Relaxed point defects in As7In8Te2Cs (P-4m2)

Each is one defect in a periodic cell, named by the atoms that it adds and removes. Nearby atoms may have rearranged, and its site needn't be the most stable one. Unless it was free, the lattice is the bulk crystal's, which may come from another functional.

One interstitial In atom (As35Cs5In41Te10, charge +1), relaxed in r2SCAN:
91
Lattice="-8.709 4.3545 0 4.3545 8.709 0 0 4.3545 -29.4766" pbc="T T T"
In -6.544 8.704 -27.99
In -2.187 8.71 -27.992
In 2.17 8.718 -27.99
In -2.184 13.059 -27.985
In 2.166 13.069 -27.984
As -2.178 6.54 -26.476
As -6.541 10.889 -26.496
As -2.189 10.878 -26.477
As 2.18 10.892 -26.476
As -2.194 15.236 -26.478
In -4.364 6.548 -25.003
In 0.004 6.513 -24.992
In -4.374 10.907 -24.998
In -0.004 10.862 -24.999
In -4.36 15.244 -24.967
As -4.399 8.737 -23.49
As 0.029 8.682 -23.481
As -4.389 13.063 -23.453
As -0.009 13.062 -23.528
As 0.023 4.356 -23.449
In -2.189 8.715 -22.079
In 2.157 13.006 -22.042
In -2.174 13.119 -22.036
In -6.524 8.738 -21.914
In 2.164 8.681 -21.914
As -2.337 6.518 -20.603
As -2.036 10.903 -20.592
As -6.522 6.532 -20.461
As 2.163 10.889 -20.462
As -6.534 10.888 -20.319
In -0.259 6.536 -19.09
In -4.108 10.896 -19.066
In -4.356 15.25 -19.01
In -4.379 6.481 -18.931
In 0.021 10.94 -18.934
Te -0.134 4.348 -17.245
Te -4.256 8.701 -17.226
Te -0.128 8.718 -17.232
Te -4.265 13.09 -17.239
In -6.55 10.886 -17.068
Te -0.017 13.064 -17.13
Cs -6.537 6.604 -14.756
Cs 2.137 10.82 -14.749
Cs -2.118 6.519 -14.626
Cs -2.279 10.898 -14.628
Cs 2.15 6.527 -13.714
Te -4.38 4.354 -12.336
Te -0.083 4.231 -12.244
Te -4.333 8.575 -12.224
Te -0.066 8.849 -12.222
Te -4.321 13.169 -12.246
In -2.262 4.353 -10.51
In -6.566 8.624 -10.499
In 2.168 8.782 -10.497
In -2.144 13.06 -10.508
In -2.2 8.707 -10.431
As 2.153 6.526 -9.087
As -6.541 6.497 -8.971
As -2.197 6.51 -8.992
As -2.205 10.902 -8.99
As 2.138 10.914 -8.975
In -0.026 2.178 -7.489
In -4.363 6.532 -7.473
In 0.005 6.517 -7.53
In -4.409 10.894 -7.529
In -0.038 10.88 -7.476
As -4.374 4.351 -5.99
As -0.003 4.359 -6.006
As -4.372 8.726 -6.013
As -0.018 8.688 -6.013
As -4.387 13.057 -6.01
In -6.561 4.349 -4.506
In -2.185 4.357 -4.505
In -6.541 8.708 -4.5
In -2.193 8.707 -4.511
In 2.155 8.706 -4.501
As -2.187 2.178 -3.009
As -6.549 6.528 -3.007
As -2.192 6.533 -3.007
As 2.165 6.53 -3.002
As -2.19 10.882 -3.008
In -0.012 2.178 -1.505
In -4.37 6.527 -1.51
In -0.014 6.536 -1.508
In -4.364 10.881 -1.505
In -0.01 10.888 -1.513
As -4.367 4.351 -0.006
As -0.009 4.36 -0.007
As -4.361 8.703 -0.004
As -0.009 8.713 -0.004
As 4.343 8.707 -0.005

One interstitial In atom (As35Cs5In41Te10, charge +2, atomic moments summing to 0.6 μB), relaxed in r2SCAN:
91
Lattice="-8.709 4.3545 0 4.3545 8.709 0 0 4.3545 -29.4766" pbc="T T T"
In -6.532 8.713 -28.018
In -2.176 8.718 -28.021
In 2.172 8.717 -28.022
In -2.173 13.062 -28.023
In 2.176 13.065 -28.022
As -2.176 6.535 -26.505
As -6.535 10.895 -26.499
As -2.177 10.889 -26.49
As 2.178 10.892 -26.49
As -2.172 15.239 -26.5
In -4.348 6.539 -25.026
In -0.005 6.525 -25.026
In -4.36 10.906 -25.022
In 0.002 10.889 -25.01
In -4.348 15.225 -25.024
As 0.018 4.341 -23.496
As -4.367 8.725 -23.496
As -0.009 8.695 -23.49
As -4.353 13.066 -23.455
As 0.013 13.081 -23.488
In -6.529 8.712 -22.006
In 2.155 8.699 -22.006
In -2.199 8.754 -22.034
In 2.204 13.026 -22.034
In -2.153 13.077 -22.005
As -2.173 6.535 -20.575
As -2.082 10.913 -20.481
As 2.088 10.864 -20.483
As -6.551 6.558 -20.35
As -6.505 10.865 -20.351
In -4.217 6.35 -18.976
In -0.127 6.723 -18.977
In -4.177 11.051 -18.962
In -4.526 15.076 -18.964
In 0.004 10.887 -18.86
In -6.531 8.709 -18.439
Te -0.36 4.376 -17.183
Te -3.993 8.694 -17.178
Te -0.03 8.729 -17.069
Te 0.039 13.049 -17.072
Te -4.352 13.064 -17.057
Cs -6.518 6.539 -14.535
Cs 2.164 6.527 -14.537
Cs 2.157 10.85 -14.489
Cs -2.155 10.921 -14.491
Cs -2.177 6.533 -14.43
Te 0.005 4.337 -12.31
Te -4.361 4.358 -12.297
Te -4.36 8.728 -12.315
Te 0.004 8.704 -12.294
Te -4.353 13.063 -12.309
In -2.175 4.347 -10.53
In -6.53 8.704 -10.53
In -2.184 8.707 -10.529
In 2.185 8.703 -10.525
In -2.185 13.059 -10.522
As -6.535 6.53 -9.041
As -2.18 6.527 -9.047
As 2.174 6.525 -9.042
As -2.181 10.881 -9.04
As 2.176 10.882 -9.043
In -0.003 2.176 -7.533
In -4.356 6.526 -7.537
In -0.005 6.528 -7.538
In -4.359 10.881 -7.532
In -0.002 10.881 -7.536
As -4.357 4.35 -6.041
As -0.002 4.353 -6.039
As -4.356 8.703 -6.041
As -0.003 8.705 -6.041
As -4.356 13.061 -6.041
In -6.533 4.351 -4.54
In -2.18 4.354 -4.541
In -6.533 8.705 -4.54
In -2.179 8.707 -4.54
In 2.176 8.706 -4.542
As -2.179 2.175 -3.038
As -6.535 6.529 -3.035
As -2.18 6.53 -3.036
As 2.178 6.529 -3.038
As -2.177 10.884 -3.035
In -0.004 2.174 -1.544
In -4.357 6.533 -1.543
In 0 6.53 -1.548
In -4.355 10.884 -1.543
In 0 10.887 -1.543
As -4.356 4.357 -0.027
As -0.001 4.356 -0.032
As -4.355 8.709 -0.026
As 0.001 8.707 -0.033
As -4.354 13.062 -0.028

Te in place of one Cs atom (As35Cs4In40Te11, charge +1), loosely relaxed in r2SCAN:
90
Lattice="-8.709 4.3545 0 4.3545 8.709 0 0 4.3545 -29.4766" pbc="T T T"
In -6.527 8.704 -27.969
In -2.173 8.704 -27.972
In 2.182 8.704 -27.975
In -2.174 13.059 -27.974
In 2.182 13.061 -27.974
As -2.172 6.528 -26.481
As -6.525 10.883 -26.48
As -2.173 10.883 -26.483
As 2.178 10.882 -26.484
As -2.174 15.235 -26.481
In -4.351 6.532 -24.972
In 0.004 6.531 -24.97
In -4.348 10.883 -24.968
In 0.003 10.885 -24.971
In -4.355 15.241 -24.973
As 0.001 4.352 -23.474
As -4.349 8.705 -23.472
As -0.003 8.708 -23.475
As -4.357 13.064 -23.478
As 0.003 13.064 -23.478
In -2.178 4.355 -21.968
In -6.529 8.702 -21.969
In -2.175 8.696 -21.959
In 2.174 8.716 -21.971
In -2.177 13.063 -21.977
As -6.522 6.525 -20.475
As -2.152 6.521 -20.454
As -6.535 10.889 -20.482
As -2.19 10.887 -20.478
As 2.168 10.889 -20.47
In -4.339 6.536 -18.975
In -4.37 10.89 -18.977
In -0.019 10.852 -18.977
In -4.352 15.254 -18.984
In 0.03 6.53 -18.94
Te 0.054 4.344 -17.209
Te -4.408 8.712 -17.234
Te 0.001 8.708 -17.194
Te -0.028 13.042 -17.222
Te -4.405 13.074 -17.247
Cs -2.172 6.497 -15.075
Cs 2.175 10.797 -15.108
Cs -6.473 6.606 -15.032
Cs -2.435 10.919 -14.986
Te 1.117 6.567 -13.175
Te -4.321 8.589 -12.384
Te -4.334 4.042 -12.326
Te 0.082 4.042 -12.259
Te 0.061 9.055 -12.271
Te -4.334 13.484 -12.304
In -2.158 13.082 -10.56
In -2.244 4.325 -10.476
In -6.358 8.642 -10.485
In -2.268 8.71 -10.511
In 2.3 8.781 -10.463
As -2.115 6.527 -9.054
As 2.213 6.531 -9.096
As -2.178 10.904 -9.059
As -6.451 6.484 -8.989
As 2.227 10.915 -8.943
In 0.075 2.191 -7.473
In -4.289 6.517 -7.478
In 0.069 6.52 -7.525
In -4.342 10.889 -7.517
In -0.006 10.884 -7.506
As -4.328 4.341 -6.008
As 0.046 4.369 -6.01
As -4.328 8.712 -6.029
As 0.019 8.697 -6.041
As -4.335 13.058 -6.024
In -6.519 4.348 -4.499
In -2.147 4.348 -4.497
In -6.495 8.709 -4.487
In -2.157 8.704 -4.507
In 2.195 8.707 -4.507
As -2.16 2.17 -3.016
As -6.52 6.526 -3.015
As -2.164 6.529 -3.019
As 2.194 6.536 -3.013
As -2.162 10.879 -3.018
In 0.014 2.172 -1.494
In -4.343 6.522 -1.499
In 0.012 6.531 -1.498
In -4.339 10.882 -1.496
In 0.013 10.884 -1.498
As -4.349 4.35 -0.009
As 0.004 4.352 -0.013
As -4.349 8.703 -0.014
As 0.006 8.707 -0.012
As -4.346 13.059 -0.008

Te in place of one Cs atom (As35Cs4In40Te11, charge -1), loosely relaxed in r2SCAN:
90
Lattice="-8.709 4.3545 0 4.3545 8.709 0 0 4.3545 -29.4766" pbc="T T T"
In -6.536 8.704 -27.967
In -2.179 8.707 -27.964
In 2.175 8.707 -27.969
In -2.177 13.057 -27.97
In 2.178 13.063 -27.967
As -2.179 6.529 -26.457
As -6.533 10.883 -26.462
As -2.178 10.883 -26.459
As 2.178 10.884 -26.462
As -2.174 15.234 -26.464
In -4.355 6.524 -24.936
In 0.001 6.528 -24.94
In -4.358 10.877 -24.94
In 0.001 10.884 -24.942
In -4.351 15.23 -24.948
As 0.009 4.343 -23.449
As -4.352 8.701 -23.436
As -0.002 8.707 -23.44
As -4.356 13.055 -23.443
As -0.002 13.054 -23.435
In -2.166 4.339 -21.932
In -6.532 8.683 -21.915
In -2.175 8.706 -21.912
In 2.177 8.704 -21.921
In -2.184 13.049 -21.916
As -6.522 6.505 -20.424
As -2.135 6.511 -20.445
As -6.521 10.871 -20.436
As -2.193 10.877 -20.406
As 2.178 10.879 -20.43
In -4.307 6.528 -18.939
In 0.03 6.519 -18.899
In -4.372 10.853 -18.875
In -0.002 10.874 -18.906
In -4.351 15.211 -18.905
Te 0.021 4.332 -17.184
Te -4.393 8.646 -17.194
Te 0.032 8.704 -17.169
Te -4.432 13.045 -17.165
Te 0.006 13.056 -17.166
Cs -1.999 6.515 -14.865
Cs -6.62 6.583 -14.862
Cs -2.23 10.915 -14.838
Cs 2.175 10.742 -14.705
Te -5.841 10.303 -14.044
Te -4.526 8.568 -12.4
Te -0.044 8.735 -12.375
Te -0.088 4.381 -12.325
Te -4.37 4.488 -12.313
Te -4.248 13.019 -12.268
In 2.181 8.696 -10.674
In -2.195 4.334 -10.571
In -2.181 8.885 -10.612
In -6.691 8.701 -10.533
In -2.155 13.213 -10.513
As -2.222 6.609 -9.146
As 2.156 6.561 -9.093
As 2.147 10.853 -9.084
As -2.183 10.992 -9.036
As -6.547 6.604 -8.948
In -0.051 6.573 -7.618
In -4.381 10.908 -7.572
In 0.001 10.887 -7.557
In -0.067 2.184 -7.535
In -4.316 6.585 -7.542
As -4.349 4.374 -6.062
As -0.036 4.395 -6.07
As -0.017 8.714 -6.044
As -4.351 8.751 -6.029
As -4.379 13.069 -6.033
In -6.531 4.368 -4.56
In -6.558 8.725 -4.567
In -2.189 4.375 -4.537
In -2.178 8.732 -4.523
In 2.156 8.706 -4.532
As -2.184 2.186 -3.034
As -6.542 6.546 -3.046
As -2.186 6.546 -3.019
As 2.166 6.53 -3.025
As -2.172 10.911 -3.023
In -0.005 2.176 -1.526
In -4.369 6.539 -1.521
In -0.007 6.531 -1.51
In -4.357 10.888 -1.522
In 0.002 10.896 -1.511
As -0.004 4.349 -0.007
As -4.358 4.364 -0.004
As -4.357 8.712 -0.007
As 0.001 8.712 -0.007
As 4.352 8.71 -0.011

Te in place of one Cs atom (As35Cs4In40Te11, charge -3), relaxed in r2SCAN:
90
Lattice="-8.709 4.3545 0 4.3545 8.709 0 0 4.3545 -29.4766" pbc="T T T"
As -4.365 8.691 -29.463
As -0.005 8.69 -29.472
In -6.547 8.694 -27.96
In -2.181 8.694 -27.954
In 2.173 8.69 -27.958
In -2.186 13.045 -27.965
In 2.161 13.05 -27.968
As -2.187 6.511 -26.455
As 2.168 10.873 -26.459
As -2.182 15.221 -26.458
As -6.539 10.868 -26.448
As -2.183 10.872 -26.45
In -4.362 6.512 -24.928
In -0.01 6.508 -24.928
In -4.36 10.866 -24.921
In -0.004 10.874 -24.928
In -4.361 15.223 -24.942
As 0.018 4.329 -23.435
As -4.35 8.686 -23.423
As -0.018 8.692 -23.441
As -0.004 13.049 -23.427
As -4.371 13.053 -23.441
In -2.164 4.329 -21.918
In -6.521 8.668 -21.88
In -2.174 8.687 -21.882
In 2.159 8.715 -21.909
In -2.197 13.069 -21.908
As -6.558 6.505 -20.387
As -2.117 6.492 -20.406
As -6.537 10.881 -20.43
As -2.243 10.891 -20.425
As 2.153 10.883 -20.427
In -4.324 6.525 -18.928
In -0.055 10.895 -18.934
In 0.045 6.535 -18.831
In -4.401 10.912 -18.849
In -4.407 15.382 -18.823
Te -4.366 8.672 -17.205
Te 0.037 8.776 -17.191
Te -4.383 13.117 -17.177
Te 0.055 13.058 -17.163
Te 0.245 4.442 -17.014
Cs -2.023 6.614 -14.803
Cs -2.476 10.915 -14.76
Te 1.901 6.264 -14.663
Cs -6.437 6.67 -14.67
Cs 2.158 10.674 -14.676
Te 0.159 4.67 -12.579
Te -4.346 4.357 -12.341
Te -0.078 8.736 -12.253
Te -4.372 13.088 -12.301
Te -4.271 8.768 -12.247
In -1.988 4.263 -10.731
In -6.533 8.74 -10.659
In 2.135 8.66 -10.593
In -2.176 13.071 -10.605
In -2.176 8.69 -10.466
As -2.192 6.433 -9.08
As -6.553 6.559 -9.099
As 2.144 10.845 -9.078
As 2.149 6.501 -9.043
As -2.197 10.92 -9.018
In -0.034 2.161 -7.606
In -4.364 6.536 -7.606
In -0.049 6.508 -7.571
In -4.38 10.894 -7.555
In -0.004 10.872 -7.565
As -4.371 4.356 -6.051
As -0.012 4.325 -6.042
As -4.367 8.702 -6.041
As -0.025 8.686 -6.033
As -4.371 13.069 -6.031
In -2.196 4.343 -4.557
In -6.544 8.687 -4.551
In -6.54 4.338 -4.549
In -2.194 8.683 -4.538
In 2.154 8.697 -4.546
As -2.195 2.167 -3.021
As -6.542 6.516 -3.015
As -2.192 6.506 -3.01
As 2.165 6.513 -3.024
As -2.187 10.869 -3.02
In -0.015 2.163 -1.521
In -4.367 6.508 -1.51
In -0.008 6.511 -1.517
In -4.367 10.871 -1.52
In -0.013 10.877 -1.515
As -4.363 8.692 -0.001
As -0.013 8.693 -0.006
As 4.34 8.694 -0.002

Te in place of one Cs atom (As35Cs4In40Te11, charge -2, atomic moments summing to 0.6 μB), loosely relaxed in r2SCAN:
90
Lattice="-8.709 4.3545 0 4.3545 8.709 0 0 4.3545 -29.4766" pbc="T T T"
In -6.543 8.701 -27.966
In -2.183 8.698 -27.972
In 2.173 8.698 -27.965
In -2.182 13.056 -27.968
In 2.167 13.051 -27.972
As -2.187 6.521 -26.47
As -6.539 10.877 -26.46
As -2.184 10.877 -26.468
As 2.168 10.877 -26.465
As -2.186 15.234 -26.464
In -0.014 6.523 -24.95
In -4.362 6.534 -24.95
In -4.358 10.881 -24.947
In -0.01 10.877 -24.946
In -4.365 15.236 -24.948
As 0.006 4.349 -23.454
As -0.023 8.695 -23.456
As -4.377 13.058 -23.456
As -0.005 13.062 -23.464
As -4.354 8.706 -23.449
In -2.189 13.056 -21.95
In -2.179 4.349 -21.945
In -6.527 8.695 -21.924
In -2.185 8.695 -21.908
In 2.15 8.688 -21.934
As -6.531 6.51 -20.459
As -2.218 10.894 -20.452
As 2.128 10.876 -20.477
As -2.16 6.507 -20.432
As -6.548 10.875 -20.433
In -4.395 15.237 -18.975
In -4.351 6.511 -18.92
In 0.01 6.508 -18.86
In -4.385 10.886 -18.888
In -0.045 10.881 -18.924
Te 0.024 4.289 -17.202
Te -4.383 8.681 -17.204
Te 0.03 8.729 -17.199
Te -4.386 13.09 -17.214
Te 0.001 13.05 -17.157
Cs -1.931 6.548 -14.78
Cs -6.482 6.788 -14.708
Cs 2.148 10.55 -14.694
Cs -2.534 10.912 -14.72
Te 1.956 6.364 -14.583
Te 0.059 4.532 -12.384
Te -4.329 4.367 -12.318
Te -4.328 13.069 -12.268
Te -4.28 8.744 -12.23
Te -0.072 8.74 -12.229
In -2.094 4.311 -10.608
In -6.513 8.727 -10.613
In 2.16 8.674 -10.597
In -2.145 13.088 -10.563
In -2.182 8.696 -10.447
As -2.172 6.471 -9.01
As 2.17 6.521 -9.042
As -6.522 6.56 -9.048
As -2.177 10.922 -8.999
As 2.173 10.851 -9.046
In -0.002 2.167 -7.572
In -4.354 6.533 -7.551
In -0.003 6.511 -7.541
In -4.366 10.902 -7.546
In 0.009 10.884 -7.545
As 0.006 4.333 -6.023
As -4.359 4.355 -6.023
As -4.357 8.716 -6.027
As -0.002 8.697 -6.025
As -4.363 13.071 -6.019
In -6.536 4.347 -4.534
In -2.177 4.35 -4.541
In -6.529 8.694 -4.532
In -2.181 8.702 -4.538
In 2.168 8.708 -4.531
As -2.186 2.176 -3.014
As -6.534 6.521 -3.011
As -2.18 6.525 -3.018
As 2.173 6.524 -3.02
As -2.184 10.877 -3.017
In -0.008 2.168 -1.513
In -4.355 6.519 -1.513
In -0.004 6.522 -1.516
In -4.36 10.873 -1.516
In -0.01 10.879 -1.515
As -4.364 4.344 0.001
As -0.004 4.346 -0.002
As -4.359 8.699 -0.001
As -0.008 8.7 -0.006
As 4.346 8.698 -0.004

Te in place of one In atom (As35Cs5In39Te11, charge +1), relaxed in r2SCAN:
90
Lattice="-8.709 4.3545 0 4.3545 8.709 0 0 4.3545 -29.4766" pbc="T T T"
In -6.531 8.71 -27.989
In -2.177 8.712 -27.989
In 2.177 8.712 -27.99
In -2.178 13.065 -27.989
In 2.177 13.065 -27.99
As -2.177 6.534 -26.468
As -6.532 10.888 -26.469
As -2.184 10.888 -26.466
As 2.177 10.889 -26.47
As -2.171 15.24 -26.468
In -4.35 6.529 -24.968
In 0.001 6.531 -24.977
In -4.361 10.887 -24.968
In -0.003 10.893 -24.979
In -4.351 15.237 -24.98
As -0.002 4.349 -23.456
As 0.002 8.714 -23.458
As -4.355 8.708 -23.44
As -4.347 13.068 -23.447
As -0.008 13.061 -23.443
In -6.543 8.653 -21.964
In -2.167 8.761 -21.967
In 2.178 8.761 -21.974
In 2.178 13.009 -21.97
In -2.18 13.064 -21.935
As -2.239 6.532 -20.487
As -6.466 10.886 -20.488
As -6.522 6.521 -20.4
As -2.187 10.896 -20.405
As 2.181 10.884 -20.388
In -4.37 6.536 -18.854
In -4.334 10.879 -18.855
In -0.01 10.944 -18.904
In -4.341 15.183 -18.893
Te 0.002 6.526 -18.849
Te -4.361 8.708 -17.11
Te -4.389 13.046 -17.109
Te 0.029 13.072 -17.11
Te 0.019 4.213 -17.008
Te -0.025 8.834 -17.028
Cs -6.504 6.493 -14.627
Cs -2.183 6.529 -14.633
Cs 2.179 6.525 -14.632
Cs -2.208 10.916 -14.63
Cs 2.174 10.878 -14.597
Te -4.356 4.347 -12.33
Te 0.003 4.347 -12.341
Te -4.354 8.705 -12.34
Te -0.005 8.708 -12.341
Te -4.359 13.055 -12.335
In -2.173 4.355 -10.572
In -6.531 8.708 -10.574
In -2.181 8.71 -10.573
In 2.172 8.708 -10.572
In -2.181 13.063 -10.568
As -6.533 6.532 -9.069
As -2.177 6.532 -9.071
As 2.172 6.53 -9.071
As -2.179 10.885 -9.068
As 2.175 10.886 -9.07
In -0.002 2.175 -7.56
In -4.355 6.53 -7.56
In -0.003 6.53 -7.558
In -4.359 10.884 -7.561
In -0.001 10.885 -7.559
As -4.356 4.353 -6.052
As -0.001 4.352 -6.052
As -4.355 8.708 -6.053
As -0.001 8.709 -6.051
As -4.356 13.061 -6.053
In -6.533 4.353 -4.545
In -2.178 4.354 -4.544
In -6.532 8.706 -4.546
In -2.178 8.708 -4.544
In 2.177 8.708 -4.545
As -2.178 2.176 -3.033
As -6.533 6.531 -3.033
As -2.178 6.531 -3.032
As 2.177 6.53 -3.034
As -2.178 10.886 -3.032
In -0.001 2.177 -1.529
In -4.355 6.533 -1.529
In 0.001 6.533 -1.53
In -4.356 10.887 -1.529
In 0 10.887 -1.529
As -4.355 4.356 -0.012
As 0 4.355 -0.012
As -4.355 8.71 -0.012
As -0.001 8.71 -0.012
As -4.354 13.064 -0.012

As in place of one Cs atom (As36Cs4In40Te10, charge -2), loosely relaxed in r2SCAN:
90
Lattice="-8.709 4.3545 0 4.3545 8.709 0 0 4.3545 -29.4766" pbc="T T T"
As -4.357 8.707 -29.468
In -6.535 8.709 -27.957
In -2.175 8.712 -27.96
In 2.181 8.707 -27.968
In -2.173 13.064 -27.966
In 2.182 13.07 -27.963
As 2.191 10.887 -26.459
As -2.169 6.537 -26.443
As -6.533 10.89 -26.447
As -2.169 10.891 -26.447
As -2.168 15.239 -26.447
In -4.345 6.535 -24.921
In 0.007 6.548 -24.914
In -4.353 10.899 -24.931
In 0.016 10.888 -24.936
In -4.346 15.245 -24.931
As 0.014 4.358 -23.423
As -4.35 8.722 -23.425
As 0.021 8.729 -23.407
As -4.351 13.071 -23.419
As 0.022 13.059 -23.422
In -2.157 4.342 -21.891
In -6.522 8.706 -21.89
In -2.17 8.724 -21.904
In 2.197 8.755 -21.859
In -2.165 13.05 -21.911
As -6.478 6.514 -20.418
As -2.123 6.538 -20.417
As -6.519 10.893 -20.395
As -2.176 10.893 -20.389
As 2.259 10.922 -20.331
In -4.291 6.547 -18.898
In 0.029 6.592 -18.852
In -4.356 10.886 -18.852
In 0.017 10.875 -18.89
In -4.218 15.303 -18.79
Te -4.533 8.685 -17.152
Te 0.052 13.058 -17.153
Te -0.003 8.754 -17.119
Te -4.424 13.071 -17.131
Te -0.099 4.504 -16.91
As 1.462 5.487 -15.111
Cs -6.448 6.376 -14.686
Cs -2.187 6.659 -14.692
Cs -2.359 10.906 -14.734
Cs 2.116 10.68 -14.619
Te 0.127 4.528 -12.756
Te -4.321 4.324 -12.312
Te -0.052 8.656 -12.298
Te -4.351 8.782 -12.328
Te -4.389 13.058 -12.306
In -1.943 4.362 -10.704
In -6.616 8.732 -10.715
In -2.217 8.732 -10.554
In 2.134 8.694 -10.571
In -2.172 13.077 -10.604
As -2.201 6.521 -9.094
As 2.132 6.499 -9.086
As -6.568 6.571 -9.122
As -2.195 10.917 -9.052
As 2.153 10.891 -9.095
In -0.035 2.163 -7.606
In -4.378 6.549 -7.616
In -0.048 6.534 -7.585
In -4.388 10.88 -7.587
In 0.003 10.875 -7.579
As -0.014 4.343 -6.064
As -4.368 4.364 -6.071
As -4.368 13.058 -6.054
As -4.369 8.711 -6.048
As -0.016 8.698 -6.037
In -6.536 4.346 -4.563
In -2.193 4.356 -4.568
In -6.548 8.709 -4.559
In 2.167 8.705 -4.552
In -2.192 8.698 -4.546
As -2.183 2.181 -3.031
As -6.538 6.527 -3.032
As -2.185 6.521 -3.019
As 2.173 6.529 -3.023
As -2.179 10.883 -3.026
In -0.004 2.178 -1.527
In -4.363 6.523 -1.52
In -0.002 6.532 -1.52
In -4.357 10.884 -1.521
In -0.002 10.889 -1.521
As 0.002 0.002 -0.002
As 0 4.353 0
As -4.352 8.704 -0.003
As 0.004 8.712 0

As in place of one Cs atom (As36Cs4In40Te10, charge -1, atomic moments summing to 0.5 μB), loosely relaxed in r2SCAN:
90
Lattice="-8.709 4.3545 0 4.3545 8.709 0 0 4.3545 -29.4766" pbc="T T T"
In -6.531 8.723 -27.965
In -2.176 8.724 -27.964
In 2.179 8.722 -27.97
In -2.176 13.076 -27.967
In 2.182 13.082 -27.964
As -6.526 10.903 -26.453
As 2.186 10.901 -26.456
As -2.165 15.253 -26.452
As -2.167 6.55 -26.445
As -2.168 10.901 -26.45
In -4.345 6.546 -24.929
In 0.014 6.557 -24.926
In -4.348 10.907 -24.939
In 0.014 10.9 -24.936
In -4.344 15.257 -24.942
As 0.018 4.369 -23.435
As -4.348 8.731 -23.43
As 0.028 8.735 -23.411
As -4.35 13.084 -23.43
As 0.02 13.073 -23.425
In -2.153 4.353 -21.912
In -6.522 8.732 -21.907
In -2.167 8.738 -21.918
In 2.207 8.756 -21.878
In -2.169 13.071 -21.921
As -6.469 6.539 -20.428
As -2.141 6.547 -20.443
As -6.506 10.908 -20.403
As -2.172 10.908 -20.41
As 2.247 10.929 -20.348
In -4.289 6.531 -18.905
In 0.021 6.644 -18.902
In -4.342 10.879 -18.865
In 0.011 10.877 -18.897
In -4.226 15.217 -18.837
Te -4.462 8.676 -17.165
Te 0.039 13.057 -17.151
Te -0.169 4.479 -17.064
Te 0.003 8.754 -17.118
Te -4.411 13.047 -17.12
As 1.304 5.376 -15.18
Cs -2.166 6.61 -14.689
Cs 2.156 10.664 -14.652
Cs -2.363 10.861 -14.733
Cs -6.453 6.387 -14.637
Te 0 4.365 -12.443
Te -4.331 4.28 -12.313
Te -0.034 8.631 -12.319
Te -4.348 8.7 -12.327
Te -4.371 12.983 -12.3
In -6.555 8.74 -10.653
In -2.108 4.362 -10.6
In -2.193 8.726 -10.574
In 2.144 8.701 -10.589
In -2.176 13.075 -10.591
As -2.186 6.539 -9.061
As 2.156 6.526 -9.071
As -6.548 6.562 -9.101
As -2.183 10.904 -9.056
As 2.172 10.882 -9.07
In -0.006 2.173 -7.584
In -4.373 6.541 -7.593
In -0.016 6.534 -7.566
In -4.368 10.889 -7.577
In -0.001 10.894 -7.573
As -4.365 4.368 -6.058
As -0.007 4.351 -6.053
As -4.364 8.712 -6.054
As -4.363 13.066 -6.052
As -0.004 8.715 -6.049
In -6.538 4.361 -4.553
In -2.185 4.366 -4.555
In -6.54 8.717 -4.552
In -2.185 8.717 -4.555
In 2.171 8.721 -4.549
As -2.183 2.191 -3.03
As -6.535 6.539 -3.032
As -2.18 6.542 -3.031
As 2.174 6.541 -3.031
As -2.182 10.894 -3.031
In -0.004 2.188 -1.523
In -4.357 6.54 -1.523
In -0.002 6.543 -1.521
In -4.357 10.895 -1.522
In -0.005 10.896 -1.52
As 0.001 0.012 -0.005
As -4.354 4.365 -0.002
As -0.001 4.365 -0.004
As -4.352 8.718 -0.005
As 0.003 8.721 -0.001

Cs in place of one Te atom (As35Cs6In40Te9, charge +1), relaxed in r2SCAN:
90
Lattice="-8.709 4.3545 0 4.3545 8.709 0 0 4.3545 -29.4766" pbc="T T T"
In -6.534 8.739 -27.994
In -2.174 8.702 -28.005
In 2.18 8.721 -27.982
In -2.173 13.093 -28.005
In 2.187 13.058 -27.993
As -2.161 6.522 -26.494
As -6.552 10.903 -26.469
As -2.172 10.896 -26.537
As 2.204 10.89 -26.47
As -2.185 15.271 -26.495
In -4.352 6.537 -25.025
In -4.337 10.921 -25.034
In -0.009 10.864 -25.031
In -0.016 6.507 -24.943
In -4.33 15.275 -24.946
As -4.272 8.736 -23.556
As -0.072 13.046 -23.552
As -0.034 8.72 -23.477
As -4.313 13.062 -23.478
As 0.003 4.358 -23.383
In 2.181 8.709 -22.061
In -6.386 8.712 -22.031
In 2.041 13.067 -22.023
In -2.187 8.761 -21.93
In -2.161 13.005 -21.932
As -6.439 6.532 -20.514
As -2.249 6.533 -20.502
As -6.471 10.911 -20.545
As 2.126 10.861 -20.544
As -2.174 10.883 -20.296
In 0.009 5.945 -19.277
In -4.341 15.807 -19.288
In -4.349 6.53 -18.895
In 0.084 10.636 -18.876
In -4.431 11.124 -18.876
Te -0.046 8.214 -17.259
Te -4.305 13.545 -17.262
Te -4.744 8.788 -17.138
Te 0.38 12.971 -17.143
Cs -0.024 4.327 -16.093
Cs -2.187 10.869 -14.983
Cs 1.908 10.594 -14.555
Cs -6.306 6.273 -14.496
Cs -2.412 6.761 -14.491
Cs -6.296 11.108 -14.523
Te -0.005 4.333 -12.382
Te -4.338 4.231 -12.295
Te -0.05 8.63 -12.277
Te -4.378 8.791 -12.287
Te -4.317 13.107 -12.286
In -2.157 4.341 -10.544
In -6.562 8.708 -10.541
In -2.211 8.714 -10.5
In 2.174 8.704 -10.541
In -2.153 13.042 -10.51
As -6.533 6.531 -9.051
As -2.185 6.516 -9.047
As 2.159 6.528 -9.048
As -2.181 10.881 -9.011
As 2.188 10.879 -9.046
In 0.005 2.167 -7.525
In -4.361 6.528 -7.528
In -0.01 6.534 -7.525
In -4.373 10.88 -7.521
In 0.012 10.888 -7.522
As -4.358 4.357 -6.032
As 0.001 4.352 -6.04
As -4.356 8.704 -6.034
As -0.001 8.711 -6.033
As -4.359 13.058 -6.03
In -6.534 4.353 -4.52
In -2.176 4.364 -4.528
In -6.534 8.711 -4.523
In -2.179 8.717 -4.522
In 2.174 8.716 -4.519
As -2.176 2.189 -3.03
As -6.53 6.534 -3.028
As -2.175 6.539 -3.029
As 2.175 6.536 -3.029
As -2.178 10.888 -3.023
In 0.001 2.187 -1.523
In -4.351 6.542 -1.52
In 0 6.543 -1.518
In -4.358 10.893 -1.52
In 0.003 10.897 -1.522
As 0.003 0.009 -0.027
As -4.357 4.363 -0.021
As 0.009 4.364 -0.021
As -4.357 8.717 -0.019
As 0.009 8.723 -0.021
